Relaxed surfaces of W2P3O13 (P21/c)

Miller indices refer to the conventional cell with roughly a = 9.8 Å, b = 19.5 Å, c = 6.4 Å, beta = 106.7°. A slab's termination, or an adsorbate's site, needn't be the most stable one. Unless it was free, the lattice is the bulk crystal's, which may come from another functional.

A (110) slab (52 O, 12 P and 8 W atoms), relaxed in r2SCAN+U with the first 32 atoms held:
72
Lattice="6.346 0 0 -2.9002 21.0756 0 0 0 23.3499" pbc="T T F"
O 0.219 10.681 8.781
O 2.641 10.673 8.844
O 1.435 12.921 8.917
O -1.789 15.318 8.894
O -0.114 20.144 8.934
O -1.738 12.836 8.959
O 1.125 18.015 8.992
O -1.385 17.98 9.243
O 2.951 1.748 9.267
P 1.419 11.445 9.29
P 1.389 16.524 9.494
O -0.292 5.322 9.986
O 2.799 5.938 10.097
W 2.83 0.435 10.309
O 2.69 16.637 10.301
O 0.859 0.481 10.373
O 4.747 0.056 10.541
O 0.232 16.212 10.469
W -1.739 16.258 10.533
O 4.639 10.755 10.745
O 1.384 11.371 10.856
P 6.049 0.169 11.348
P -0.328 5.248 11.551
O -1.86 14.946 11.575
O -0.425 19.789 11.598
O 3.412 19.753 11.849
O 2.881 1.375 11.947
O -0.344 3.772 11.925
O 2.829 3.857 11.883
O -1.695 17.625 11.908
O 4.796 6.02 11.997
O 0.873 6.012 12.061
O 4.147 8.308 5.832
O 1.403 12.655 5.977
O 4.57 11.174 6.822
O -0.342 18.562 6.968
O -0.527 14.143 7.143
O 3.387 14.088 7.107
O -0.312 3.643 7.234
O -0.817 6.66 7.21
P 4.404 7.849 7.177
W 1.423 13.84 7.168
O 3.112 7.08 7.809
O 1.513 5.293 8.041
P -1.755 14.045 8.028
W -0.416 5.075 8.102
O 4.002 4.823 8.249
O 4.786 8.797 8.309
O 1.475 15.586 8.321
P -0.294 18.654 8.419
W 4.61 10.832 8.458
P 2.848 5.781 8.635
P 4.589 10.911 12.207
W 2.828 5.862 12.384
P -1.515 19.114 12.423
O 5.959 1.107 12.52
O 2.649 7.896 12.534
O 3.435 11.869 12.593
W 1.507 11.617 12.74
P 2.842 2.648 12.813
O -0.423 11.399 12.802
O 4.324 9.611 13.032
O 1.908 10.033 13.633
O 1.403 13.049 13.609
O 1.613 2.551 13.696
O 4.044 2.605 13.736
W -0.34 2.852 13.674
P 3.033 8.843 13.665
O -1.466 19.207 13.874
O 2.865 5.518 14.019
O -0.314 4.031 14.87
O 3.291 8.385 15.01

A (110) slab with H2O added as an adsorbate (2 H, 53 O, 12 P and 8 W atoms), relaxed in r2SCAN+U with the first 20 atoms held:
75
Lattice="6.346 0 0 -2.9002 21.0756 0 0 0 23.3499" pbc="T T F"
O 4.147 8.308 5.836
O 1.403 12.655 5.981
O 4.57 11.174 6.826
O -0.342 18.562 6.972
O -0.527 14.143 7.147
O 3.387 14.088 7.111
O -0.312 3.643 7.237
O -0.817 6.66 7.214
P 4.404 7.849 7.181
W 1.423 13.84 7.171
O 3.112 7.08 7.813
O 1.513 5.293 8.044
P -1.755 14.045 8.032
W -0.416 5.075 8.106
O 4.002 4.823 8.252
O 4.786 8.797 8.312
O 1.475 15.586 8.325
P -0.294 18.654 8.423
W 4.61 10.832 8.461
P 2.848 5.781 8.639
O 0.28 10.809 8.61
O 1.691 12.89 8.825
O 2.682 10.577 8.922
O -1.779 15.347 8.889
O -0.105 20.17 8.904
O -1.725 12.846 8.974
O 1.127 18.029 8.991
P 1.473 11.427 9.289
O -1.364 18.033 9.304
O 2.937 1.733 9.418
P 1.397 16.56 9.473
O -0.396 4.938 9.979
O 2.752 5.992 10.119
W 2.855 0.298 10.319
O 2.703 16.648 10.273
O 0.258 16.189 10.447
O 0.871 0.534 10.491
W -1.719 16.304 10.538
O 4.785 0.032 10.579
O 4.894 10.409 10.586
O 1.31 11.549 10.798
P 6.074 0.061 11.391
O -0.427 19.744 11.516
P -0.422 5.01 11.552
O -1.851 14.974 11.559
O 2.792 3.724 11.834
O 0.743 5.904 11.924
O 3.439 19.693 11.869
O 4.665 5.766 11.991
O -1.642 17.602 11.959
O 2.975 1.222 12.074
O -0.345 3.601 12.053
P 4.755 10.658 12.055
W 2.712 5.783 12.18
O 2.597 7.677 12.371
O 3.602 11.602 12.364
P -1.459 19.071 12.437
O 5.935 0.975 12.613
W 1.63 11.524 12.735
P 2.87 2.55 12.796
O 4.417 9.264 12.771
O -0.331 11.083 12.775
P 3.135 8.668 13.502
O 2.058 9.776 13.562
O 1.613 2.48 13.693
O 4.083 2.658 13.746
O 1.549 12.892 13.7
W -0.321 2.473 13.902
O 2.374 5.356 13.909
O -1.347 19.28 13.867
H 1.546 5.111 14.371
O -0.147 4.237 14.626
O 3.464 7.975 14.739
O 5.963 1.631 15.352
H -0.424 4.397 15.536

A (110) slab with H2O added as an adsorbate (2 H, 53 O, 12 P and 8 W atoms), relaxed in r2SCAN+U with the first 20 atoms held:
75
Lattice="6.346 0 0 -2.9002 21.0756 0 0 0 23.3499" pbc="T T F"
O 4.147 8.308 5.836
O 1.403 12.655 5.981
O 4.57 11.174 6.826
O -0.342 18.562 6.972
O -0.527 14.143 7.147
O 3.387 14.088 7.111
O -0.312 3.643 7.237
O -0.817 6.66 7.214
P 4.404 7.849 7.181
W 1.423 13.84 7.171
O 3.112 7.08 7.813
O 1.513 5.293 8.044
P -1.755 14.045 8.032
W -0.416 5.075 8.106
O 4.002 4.823 8.252
O 4.786 8.797 8.312
O 1.475 15.586 8.325
P -0.294 18.654 8.423
W 4.61 10.832 8.461
P 2.848 5.781 8.639
O 0.273 10.777 8.71
O 1.685 12.879 8.838
O -1.781 15.321 8.892
O -0.148 20.137 8.935
O 2.694 10.572 9.002
O -1.725 12.827 8.968
O 1.136 18.021 8.991
P 1.486 11.434 9.288
O -1.349 17.967 9.289
O 2.926 1.705 9.365
P 1.401 16.563 9.478
O -0.386 4.916 9.966
O 2.753 6.029 10.1
W 2.844 0.323 10.337
O 2.71 16.626 10.276
O 0.271 16.164 10.449
O 0.862 0.518 10.498
O 1.876 21.054 10.517
W -1.71 16.315 10.552
O 4.885 10.37 10.676
O 1.35 11.608 10.844
P 6.043 0.026 11.371
O -1.828 14.948 11.543
P -0.418 5.02 11.557
O -0.425 19.734 11.561
O 2.769 3.731 11.772
O 3.43 19.634 11.802
O 0.742 5.942 11.896
O 3.015 1.255 12.027
O 4.672 5.773 11.976
O -1.63 17.575 11.956
O -0.297 3.625 12.077
P 4.717 10.627 12.122
W 2.693 5.705 12.269
O 3.532 11.587 12.402
P -1.49 19.075 12.435
O 2.62 7.748 12.458
O 5.853 0.88 12.6
W 1.596 11.443 12.701
P 2.882 2.585 12.791
O -0.331 11.153 12.787
O 4.41 9.358 12.987
P 3.085 8.638 13.599
O 2.02 9.872 13.61
O 1.552 12.827 13.644
O 1.651 2.501 13.672
O 4.071 2.774 13.714
W -0.317 2.405 13.887
O 2.455 5.361 13.918
O -1.44 19.231 13.875
H 0.922 4.717 14.641
O -0.005 4.381 14.7
O 3.335 8.126 14.929
O 5.974 1.691 15.406
H -0.384 4.617 15.553

A (110) slab with NH3 added as an adsorbate (3 H, 1 N, 52 O, 12 P and 8 W atoms), relaxed in r2SCAN+U with the first 20 atoms held:
76
Lattice="6.346 0 0 -2.9002 21.0756 0 0 0 23.3499" pbc="T T F"
O 4.147 8.308 5.836
O 1.403 12.655 5.981
O 4.57 11.174 6.826
O -0.342 18.562 6.972
O -0.527 14.143 7.147
O 3.387 14.088 7.111
O -0.312 3.643 7.237
O -0.817 6.66 7.214
P 4.404 7.849 7.181
W 1.423 13.84 7.171
O 3.112 7.08 7.813
O 1.513 5.293 8.044
P -1.755 14.045 8.032
W -0.416 5.075 8.106
O 4.002 4.823 8.252
O 4.786 8.797 8.312
O 1.475 15.586 8.325
P -0.294 18.654 8.423
W 4.61 10.832 8.461
P 2.848 5.781 8.639
O 0.273 10.773 8.703
O 1.683 12.877 8.836
O -1.783 15.321 8.891
O -0.166 20.139 8.928
O 2.693 10.571 9.001
O -1.724 12.826 8.968
O 1.136 18.024 8.993
P 1.483 11.431 9.284
O -1.347 17.961 9.289
O 2.856 1.721 9.367
P 1.399 16.564 9.478
O -0.331 4.906 9.972
O 2.736 6.031 10.097
W 2.755 0.331 10.327
O 2.706 16.622 10.275
O 0.773 0.473 10.415
O 4.682 0.004 10.544
O 0.268 16.168 10.45
W -1.713 16.315 10.551
O 4.879 10.38 10.677
O 1.338 11.604 10.838
P 5.981 0.016 11.345
O -1.823 14.945 11.541
P -0.427 5.021 11.558
O -0.497 19.744 11.557
O 2.78 3.745 11.798
O 3.357 19.617 11.767
O 4.71 5.884 11.894
O 2.824 1.259 12.03
O 0.772 5.85 11.996
O -1.664 17.574 11.957
O -0.462 3.638 12.117
P 4.704 10.645 12.12
W 2.742 5.725 12.275
O 3.518 11.606 12.393
P -1.562 19.08 12.425
O 2.592 7.775 12.468
O 5.876 0.882 12.569
W 1.582 11.469 12.696
P 2.772 2.587 12.809
O -0.345 11.178 12.786
O 4.395 9.383 12.994
P 3.064 8.668 13.603
O 2.004 9.905 13.617
O 1.54 12.863 13.624
O 1.532 2.623 13.68
O 3.955 2.651 13.758
W 5.92 2.374 13.924
O 2.783 5.425 13.941
O -1.536 19.25 13.865
H 0.425 4.891 14.667
H 5.112 4.899 14.686
N -0.404 4.348 14.903
O 3.318 8.166 14.938
O 5.937 1.592 15.41
H -0.393 4.214 15.91

A (110) slab (52 O, 12 P and 8 W atoms), relaxed in r2SCAN+U with the first 20 atoms held:
72
Lattice="6.346 0 0 -2.9002 21.0756 0 0 0 23.3499" pbc="T T F"
O 4.147 8.308 5.836
O 1.403 12.655 5.981
O 4.57 11.174 6.826
O -0.342 18.562 6.972
O -0.527 14.143 7.147
O 3.387 14.088 7.111
O -0.312 3.643 7.237
O -0.817 6.66 7.214
P 4.404 7.849 7.181
W 1.423 13.84 7.171
O 3.112 7.08 7.813
O 1.513 5.293 8.044
P -1.755 14.045 8.032
W -0.416 5.075 8.106
O 4.002 4.823 8.252
O 4.786 8.797 8.312
O 1.475 15.586 8.325
P -0.294 18.654 8.423
W 4.61 10.832 8.461
P 2.848 5.781 8.639
O 0.272 10.771 8.695
O 1.684 12.873 8.83
O -1.781 15.318 8.901
O -0.173 20.14 8.908
O 2.691 10.565 8.979
O -1.725 12.828 8.967
O 1.135 18.027 8.995
O 2.84 1.704 9.209
P 1.484 11.425 9.276
O -1.351 17.969 9.286
P 1.401 16.565 9.477
O -0.354 4.911 10.003
O 2.735 6.065 10.083
W 2.793 0.375 10.255
O 2.709 16.631 10.275
O 4.738 0.032 10.444
O 0.271 16.17 10.448
O 0.811 0.586 10.479
W -1.71 16.325 10.551
O 4.87 10.416 10.685
O 1.345 11.591 10.825
P 5.989 0.041 11.317
O -0.466 19.808 11.525
P -0.438 5.251 11.557
O -1.824 14.977 11.567
O 2.766 3.872 11.719
O 3.387 19.641 11.697
O 4.682 6.084 11.841
O 3.015 1.381 11.858
O 0.765 6.089 11.904
O -1.623 17.615 11.938
P 4.702 10.724 12.124
O -0.454 3.927 12.293
W 2.72 5.873 12.273
O 3.517 11.693 12.37
P -1.529 19.126 12.383
O 2.594 7.906 12.491
O 5.775 0.843 12.593
P 2.797 2.674 12.672
W 1.583 11.551 12.693
O -0.346 11.279 12.768
O 4.401 9.492 13.04
O 1.51 2.488 13.426
P 3.068 8.777 13.648
O 1.541 12.975 13.574
W 5.902 2.499 13.697
O 3.929 2.744 13.67
O 2.014 10.026 13.663
O -1.529 19.326 13.819
O 2.72 5.477 13.901
O 3.312 8.26 14.974
O 5.988 2.498 15.366

A (110) slab with H added as an adsorbate (1 H, 52 O, 12 P and 8 W atoms, net moment 1 μB), relaxed in r2SCAN+U with the first 20 atoms held:
73
Lattice="6.346 0 0 -2.9002 21.0756 0 0 0 23.3499" pbc="T T F"
O 4.147 8.308 5.836
O 1.403 12.655 5.981
O 4.57 11.174 6.826
O -0.342 18.562 6.972
O -0.527 14.143 7.147
O 3.387 14.088 7.111
O -0.312 3.643 7.237
O -0.817 6.66 7.214
P 4.404 7.849 7.181
W 1.423 13.84 7.171
O 3.112 7.08 7.813
O 1.513 5.293 8.044
P -1.755 14.045 8.032
W -0.416 5.075 8.106
O 4.002 4.823 8.252
O 4.786 8.797 8.312
O 1.475 15.586 8.325
P -0.294 18.654 8.423
W 4.61 10.832 8.461
P 2.848 5.781 8.639
O 0.271 10.749 8.646
O 1.674 12.857 8.828
O 2.685 10.542 8.932
O -1.783 15.32 8.903
O -0.168 20.137 8.913
O -1.726 12.833 8.967
O 1.133 18.026 8.996
O 2.857 1.702 9.199
P 1.48 11.395 9.239
O -1.353 17.97 9.285
P 1.4 16.565 9.476
O -0.353 4.911 10.004
O 2.744 6.062 10.083
W 2.81 0.38 10.253
O 2.706 16.633 10.277
O 4.754 0.03 10.437
O 0.268 16.169 10.448
O 0.827 0.592 10.48
W -1.711 16.329 10.547
O 4.846 10.558 10.682
O 1.326 11.521 10.79
P 6.003 0.048 11.315
O -0.452 19.816 11.534
P -0.412 5.259 11.558
O -1.838 14.993 11.583
O 2.733 3.876 11.721
O 3.4 19.65 11.704
O 3.044 1.393 11.848
O 4.688 6.047 11.868
O 0.77 6.14 11.874
O -1.62 17.622 11.932
P 4.697 10.868 12.13
O -0.36 3.936 12.297
W 2.72 5.883 12.272
O 3.537 11.841 12.427
P -1.518 19.13 12.385
O 2.672 7.91 12.459
O 5.781 0.854 12.587
W 1.582 11.501 12.639
P 2.813 2.68 12.671
O -0.38 11.441 12.79
O 4.416 9.579 12.989
O 1.55 2.445 13.454
O 3.967 2.783 13.641
P 3.133 8.806 13.605
O 2.01 9.999 13.623
O 1.636 13.112 13.573
H 2.506 13.543 13.593
W 5.936 2.508 13.695
O -1.518 19.314 13.823
O 2.664 5.489 13.901
O 3.398 8.296 14.93
O -0.345 2.512 15.365

A (110) slab with H added as an adsorbate (1 H, 52 O, 12 P and 8 W atoms, net moment 1 μB), relaxed in r2SCAN+U with the first 20 atoms held:
73
Lattice="6.346 0 0 -2.9002 21.0756 0 0 0 23.3499" pbc="T T F"
O 4.147 8.308 5.836
O 1.403 12.655 5.981
O 4.57 11.174 6.826
O -0.342 18.562 6.972
O -0.527 14.143 7.147
O 3.387 14.088 7.111
O -0.312 3.643 7.237
O -0.817 6.66 7.214
P 4.404 7.849 7.181
W 1.423 13.84 7.171
O 3.112 7.08 7.813
O 1.513 5.293 8.044
P -1.755 14.045 8.032
W -0.416 5.075 8.106
O 4.002 4.823 8.252
O 4.786 8.797 8.312
O 1.475 15.586 8.325
P -0.294 18.654 8.423
W 4.61 10.832 8.461
P 2.848 5.781 8.639
O 0.274 10.772 8.688
O 1.695 12.872 8.835
O -1.806 15.28 8.909
O -0.239 20.118 8.941
O 2.695 10.564 9.005
O -1.729 12.817 8.977
O 1.103 18.028 8.988
O 2.804 1.673 9.213
P 1.484 11.426 9.275
O -1.367 17.925 9.28
P 1.403 16.563 9.495
O -0.364 4.921 10.004
O 2.733 6.07 10.082
W 2.77 0.367 10.293
O 2.682 16.705 10.303
O 4.715 0.018 10.458
O 0.787 0.603 10.52
O 0.294 16.198 10.485
W -1.702 16.423 10.505
O 4.895 10.4 10.695
O 1.326 11.597 10.827
H 4.197 14.004 11.195
P 5.963 0.035 11.344
O -1.92 14.881 11.517
P -0.443 5.263 11.56
O -0.493 19.85 11.569
O 2.712 3.895 11.735
O 3.371 19.644 11.728
O 3.029 1.417 11.857
O 0.748 6.128 11.889
O 4.665 6.074 11.857
O -1.557 17.648 12.006
P 4.699 10.725 12.125
O -0.424 3.94 12.298
W 2.697 5.889 12.274
O 3.515 11.705 12.332
P -1.539 19.134 12.442
O 2.59 7.933 12.491
O 5.72 0.851 12.61
P 2.778 2.693 12.684
W 1.564 11.556 12.689
O -0.361 11.303 12.781
O 4.399 9.51 13.058
O 1.499 2.461 13.439
O 1.554 12.997 13.543
W 5.887 2.508 13.7
O 3.917 2.798 13.671
P 3.063 8.789 13.656
O 2.019 10.052 13.672
O 2.675 5.512 13.908
O -1.556 19.399 13.868
O 3.299 8.274 14.983
O 5.969 2.512 15.369

A (110) slab with H added as an adsorbate (1 H, 52 O, 12 P and 8 W atoms, net moment 1 μB), relaxed in r2SCAN+U with the first 20 atoms held:
73
Lattice="6.346 0 0 -2.9002 21.0756 0 0 0 23.3499" pbc="T T F"
O 4.147 8.308 5.836
O 1.403 12.655 5.981
O 4.57 11.174 6.826
O -0.342 18.562 6.972
O -0.527 14.143 7.147
O 3.387 14.088 7.111
O -0.312 3.643 7.237
O -0.817 6.66 7.214
P 4.404 7.849 7.181
W 1.423 13.84 7.171
O 3.112 7.08 7.813
O 1.513 5.293 8.044
P -1.755 14.045 8.032
W -0.416 5.075 8.106
O 4.002 4.823 8.252
O 4.786 8.797 8.312
O 1.475 15.586 8.325
P -0.294 18.654 8.423
W 4.61 10.832 8.461
P 2.848 5.781 8.639
O 0.269 10.755 8.711
O 1.685 12.862 8.833
O -1.808 15.263 8.936
O -0.245 20.116 8.94
O 2.693 10.55 8.978
O -1.722 12.806 8.96
O 1.099 18.028 8.985
O 2.797 1.677 9.169
P 1.489 11.414 9.265
O -1.366 17.914 9.281
P 1.405 16.564 9.494
O -0.37 4.94 10.007
O 2.736 6.081 10.08
W 2.774 0.39 10.273
O 2.69 16.728 10.285
O 4.721 0.044 10.431
O 0.79 0.639 10.502
O 0.3 16.196 10.483
W -1.7 16.433 10.515
O 4.872 10.395 10.713
O 1.366 11.578 10.827
P 5.966 0.066 11.323
P -0.441 5.297 11.56
O -0.489 19.906 11.57
O 2.697 3.933 11.73
O -1.933 15.027 11.655
O 3.377 19.678 11.71
O 3.046 1.467 11.816
O 4.662 6.097 11.862
O 0.744 6.18 11.87
H 4.335 14.137 11.994
O -1.539 17.694 12.01
P 4.71 10.737 12.142
O -0.397 3.983 12.31
W 2.69 5.923 12.268
O 3.546 11.745 12.366
P -1.534 19.174 12.436
O 2.604 7.972 12.489
O 5.713 0.885 12.585
P 2.781 2.722 12.667
W 1.586 11.58 12.682
O -0.338 11.318 12.775
O 4.411 9.541 13.1
O 1.507 2.463 13.423
O 1.558 13.044 13.504
O 3.923 2.834 13.65
W 5.893 2.53 13.688
P 3.064 8.813 13.668
O 2.03 10.087 13.684
O 2.655 5.545 13.901
O -1.562 19.451 13.86
O 3.28 8.287 14.995
O 5.974 2.525 15.357

A (110) slab with H added as an adsorbate (1 H, 52 O, 12 P and 8 W atoms, net moment 1 μB), relaxed in r2SCAN+U with the first 20 atoms held:
73
Lattice="6.346 0 0 -2.9002 21.0756 0 0 0 23.3499" pbc="T T F"
O 4.147 8.308 5.836
O 1.403 12.655 5.981
O 4.57 11.174 6.826
O -0.342 18.562 6.972
O -0.527 14.143 7.147
O 3.387 14.088 7.111
O -0.312 3.643 7.237
O -0.817 6.66 7.214
P 4.404 7.849 7.181
W 1.423 13.84 7.171
O 3.112 7.08 7.813
O 1.513 5.293 8.044
P -1.755 14.045 8.032
W -0.416 5.075 8.106
O 4.002 4.823 8.252
O 4.786 8.797 8.312
O 1.475 15.586 8.325
P -0.294 18.654 8.423
W 4.61 10.832 8.461
P 2.848 5.781 8.639
O 0.28 10.782 8.617
O 1.691 12.879 8.821
O -1.78 15.333 8.896
O -0.166 20.155 8.904
O 2.688 10.572 8.97
O -1.722 12.839 8.972
O 1.132 18.033 8.995
O 2.821 1.716 9.246
P 1.468 11.423 9.28
O -1.356 17.995 9.292
P 1.401 16.564 9.474
O -0.335 4.862 10.006
O 2.727 6.045 10.09
W 2.784 0.361 10.263
O 2.708 16.64 10.274
O 0.267 16.18 10.447
O 4.727 0.042 10.465
O 0.8 0.592 10.502
W -1.712 16.314 10.542
O 4.895 10.437 10.657
O 1.259 11.56 10.792
P 5.982 0.03 11.333
P -0.433 5.19 11.55
O -0.479 19.815 11.521
O -1.833 14.98 11.568
O 3.375 19.631 11.7
O 2.747 3.873 11.799
O 4.695 6.04 11.818
O 3.006 1.379 11.888
O 0.772 6.015 11.935
O -1.621 17.614 11.946
P 4.736 10.834 12.083
W 2.732 5.863 12.228
O -0.471 3.867 12.29
O 3.561 11.769 12.316
O 2.579 7.895 12.359
P -1.535 19.113 12.384
O 5.766 0.822 12.622
P 2.784 2.642 12.722
W 1.588 11.752 12.692
O -0.374 11.311 12.809
O 4.39 9.499 12.961
P 3.02 8.895 13.407
O 1.501 2.471 13.488
O 1.52 13.204 13.524
O 2 10.008 13.612
W 5.887 2.468 13.724
O 3.915 2.735 13.721
O -1.531 19.347 13.816
O 2.836 5.689 13.918
H 3.159 7.252 14.777
O 3.283 8.224 14.778
O 5.971 2.51 15.396

A (110) slab with OH added as an adsorbate (1 H, 53 O, 12 P and 8 W atoms, net moment 1 μB), relaxed in r2SCAN+U with the first 20 atoms held:
74
Lattice="6.346 0 0 -2.9002 21.0756 0 0 0 23.3499" pbc="T T F"
O 4.147 8.308 5.836
O 1.403 12.655 5.981
O 4.57 11.174 6.826
O -0.342 18.562 6.972
O -0.527 14.143 7.147
O 3.387 14.088 7.111
O -0.312 3.643 7.237
O -0.817 6.66 7.214
P 4.404 7.849 7.181
W 1.423 13.84 7.171
O 3.112 7.08 7.813
O 1.513 5.293 8.044
P -1.755 14.045 8.032
W -0.416 5.075 8.106
O 4.002 4.823 8.252
O 4.786 8.797 8.312
O 1.475 15.586 8.325
P -0.294 18.654 8.423
W 4.61 10.832 8.461
P 2.848 5.781 8.639
O 0.274 10.781 8.696
O 1.686 12.881 8.836
O -1.783 15.327 8.89
O -0.144 20.147 8.919
O 2.692 10.576 9.003
O -1.724 12.832 8.971
O 1.133 18.025 8.993
P 1.482 11.434 9.286
O -1.352 17.981 9.293
O 2.885 1.718 9.394
P 1.395 16.563 9.477
O -0.331 4.929 9.964
O 2.743 6.016 10.099
W 2.787 0.311 10.329
O 2.701 16.625 10.276
O 0.262 16.175 10.45
O 0.804 0.496 10.46
W -1.72 16.315 10.548
O 4.716 0.021 10.588
O 4.879 10.389 10.667
O 1.329 11.611 10.837
P 6.012 0.056 11.393
O -1.832 14.953 11.545
O -0.476 19.721 11.53
P -0.419 5.005 11.558
O 2.779 3.698 11.826
O 3.384 19.668 11.849
O 4.707 5.834 11.908
O -0.438 3.579 12.032
O 0.782 5.818 11.993
O -1.68 17.583 11.957
O 2.854 1.205 12.059
P 4.695 10.641 12.113
W 2.744 5.704 12.318
O 3.508 11.6 12.386
P -1.524 19.076 12.437
O 2.6 7.74 12.503
O 5.9 0.952 12.611
W 1.572 11.455 12.699
P 2.791 2.537 12.805
O -0.355 11.174 12.781
O 4.386 9.373 12.971
P 3.071 8.658 13.618
O 1.997 9.888 13.601
O 1.537 12.839 13.643
O 1.536 2.503 13.686
O 4 2.562 13.75
W 5.945 2.51 13.913
O -1.432 19.241 13.875
O 2.783 5.372 13.964
O -0.363 4.238 14.6
O 3.337 8.2 14.964
O 5.947 1.643 15.352
H -0.361 4.442 15.542

A (110) slab with O added as an adsorbate (53 O, 12 P and 8 W atoms), relaxed in r2SCAN+U with the first 20 atoms held:
73
Lattice="6.346 0 0 -2.9002 21.0756 0 0 0 23.3499" pbc="T T F"
O 4.147 8.308 5.836
O 1.403 12.655 5.981
O 4.57 11.174 6.826
O -0.342 18.562 6.972
O -0.527 14.143 7.147
O 3.387 14.088 7.111
O -0.312 3.643 7.237
O -0.817 6.66 7.214
P 4.404 7.849 7.181
W 1.423 13.84 7.171
O 3.112 7.08 7.813
O 1.513 5.293 8.044
P -1.755 14.045 8.032
W -0.416 5.075 8.106
O 4.002 4.823 8.252
O 4.786 8.797 8.312
O 1.475 15.586 8.325
P -0.294 18.654 8.423
W 4.61 10.832 8.461
P 2.848 5.781 8.639
O 0.274 10.77 8.706
O 1.683 12.878 8.84
O -1.783 15.312 8.895
O -0.154 20.137 8.931
O 2.694 10.577 9.031
O -1.723 12.818 8.963
O 1.137 18.021 8.99
P 1.479 11.438 9.289
O -1.347 17.96 9.286
O 2.881 1.705 9.401
P 1.398 16.565 9.48
O -0.344 5.077 9.977
O 2.75 5.998 10.109
O 2.705 16.619 10.274
W 2.797 0.301 10.35
O 0.822 0.499 10.522
O 0.267 16.167 10.45
O 4.725 0.004 10.592
W -1.715 16.32 10.559
O 4.883 10.349 10.663
O 1.312 11.623 10.848
P 6.004 0.067 11.453
O -1.825 14.945 11.543
P -0.421 4.885 11.555
O -0.467 19.724 11.558
O -0.452 3.443 11.86
O 2.754 3.735 11.919
O -1.671 17.579 11.95
O 3.392 19.651 11.854
O 4.68 5.689 11.996
O 2.924 1.237 12.054
O 0.818 5.658 12.059
P 4.687 10.573 12.11
W 2.745 5.612 12.318
O 2.674 7.587 12.438
O 3.495 11.513 12.41
P -1.531 19.08 12.452
O 5.855 0.921 12.667
W 1.553 11.383 12.689
O -0.369 11.085 12.799
P 2.798 2.482 12.905
O 4.372 9.268 12.924
O 1.954 9.73 13.479
P 3.065 8.567 13.575
O 1.534 2.444 13.703
O 1.529 12.731 13.68
O 3.98 2.621 13.816
O -1.431 19.202 13.891
O 2.795 5.406 13.973
W 5.944 2.581 14.076
O -0.317 4.236 14.502
O 3.295 8.094 14.916
O 5.943 1.747 15.545

A (110) slab (52 O, 12 P and 8 W atoms, net moment 2 μB), relaxed in r2SCAN+U with the first 20 atoms held:
72
Lattice="6.346 0 0 -2.9002 21.0756 0 0 0 23.3499" pbc="T T F"
O 4.147 8.308 5.836
O 1.403 12.655 5.981
O 4.57 11.174 6.826
O -0.342 18.562 6.972
O -0.527 14.143 7.147
O 3.387 14.088 7.111
O -0.312 3.643 7.237
O -0.817 6.66 7.214
P 4.404 7.849 7.181
W 1.423 13.84 7.171
O 3.112 7.08 7.813
O 1.513 5.293 8.044
P -1.755 14.045 8.032
W -0.416 5.075 8.106
O 4.002 4.823 8.252
O 4.786 8.797 8.312
O 1.475 15.586 8.325
P -0.294 18.654 8.423
W 4.61 10.832 8.461
P 2.848 5.781 8.639
O 0.272 10.811 8.578
O 1.679 12.892 8.831
O 2.687 10.595 8.895
O -1.78 15.312 8.916
O -0.176 20.156 8.899
O -1.726 12.816 8.953
O 1.132 18.035 8.997
O 2.8 1.719 9.199
P 1.464 11.427 9.267
O -1.356 17.992 9.289
P 1.403 16.565 9.474
O -0.336 4.91 10.049
O 2.733 6.049 10.1
W 2.773 0.38 10.236
O 2.712 16.641 10.272
O 4.719 0.063 10.43
O 0.268 16.181 10.447
O 0.794 0.619 10.489
O 4.882 10.471 10.588
W -1.708 16.321 10.553
O 1.282 11.508 10.774
P 5.971 0.034 11.3
O -0.483 19.847 11.516
P -0.437 5.147 11.574
O -1.83 14.999 11.592
O 3.372 19.631 11.64
O 3.019 1.438 11.839
O 2.733 3.933 11.81
O 4.676 5.985 11.9
O -1.608 17.633 11.941
O 0.792 5.929 12.027
P 4.722 10.772 12.049
O -0.504 3.818 12.284
W 2.735 5.902 12.258
O 3.559 11.713 12.315
O 2.664 7.757 12.419
P -1.547 19.138 12.364
O 5.745 0.795 12.606
P 2.773 2.664 12.713
W 1.59 11.645 12.705
O 4.383 9.398 12.8
O -0.377 11.232 12.765
O 1.478 2.482 13.447
O 1.997 9.89 13.528
P 3.111 8.825 13.562
O 1.519 13.055 13.609
W 5.865 2.414 13.732
O 3.897 2.741 13.719
O -1.577 19.391 13.792
O 2.824 5.535 13.892
O 3.42 8.189 14.825
O 5.96 2.338 15.398

A (110) slab with O2H added as an adsorbate (1 H, 54 O, 12 P and 8 W atoms, net moment 1 μB), relaxed in r2SCAN+U with the first 20 atoms held:
75
Lattice="6.346 0 0 -2.9002 21.0756 0 0 0 23.3499" pbc="T T F"
O 4.147 8.308 5.836
O 1.403 12.655 5.981
O 4.57 11.174 6.826
O -0.342 18.562 6.972
O -0.527 14.143 7.147
O 3.387 14.088 7.111
O -0.312 3.643 7.237
O -0.817 6.66 7.214
P 4.404 7.849 7.181
W 1.423 13.84 7.171
O 3.112 7.08 7.813
O 1.513 5.293 8.044
P -1.755 14.045 8.032
W -0.416 5.075 8.106
O 4.002 4.823 8.252
O 4.786 8.797 8.312
O 1.475 15.586 8.325
P -0.294 18.654 8.423
W 4.61 10.832 8.461
P 2.848 5.781 8.639
O 0.274 10.778 8.692
O 1.686 12.879 8.835
O -1.783 15.321 8.9
O -0.137 20.145 8.906
O 2.692 10.573 8.999
O -1.724 12.829 8.969
O 1.133 18.024 8.992
O 2.913 1.716 9.319
P 1.482 11.431 9.282
O -1.355 17.981 9.289
P 1.394 16.563 9.477
O -0.326 4.904 9.974
O 2.731 6.021 10.096
W 2.839 0.334 10.292
O 2.699 16.626 10.276
O 0.26 16.177 10.45
O 4.774 0.027 10.525
O 0.852 0.554 10.478
W -1.721 16.328 10.552
O 4.877 10.395 10.672
O 1.328 11.605 10.833
P 6.041 0.106 11.381
O -0.445 19.744 11.502
P -0.436 5.07 11.558
O -1.831 14.979 11.567
O 2.743 3.725 11.844
O 4.697 5.929 11.86
O -1.678 17.62 11.938
O 3.421 19.731 11.871
O 2.981 1.235 11.98
O 0.776 5.868 11.988
O 5.837 3.683 12.127
P 4.694 10.663 12.116
W 2.739 5.741 12.307
O 3.507 11.624 12.38
P -1.486 19.111 12.422
O 2.593 7.782 12.497
O 5.85 1.019 12.581
W 1.571 11.48 12.695
P 2.801 2.526 12.781
O -0.357 11.202 12.781
O 4.387 9.402 12.989
O 1.526 2.337 13.594
P 3.066 8.686 13.622
O 1.998 9.924 13.614
O 1.536 12.876 13.623
O 3.97 2.58 13.76
W 5.939 2.519 13.922
O -1.366 19.259 13.859
O 2.828 5.43 13.954
O 0.413 4.104 14.706
O 5.363 4.346 14.971
O 3.324 8.216 14.965
O 5.881 1.6 15.33
H 5.28 4.18 15.93
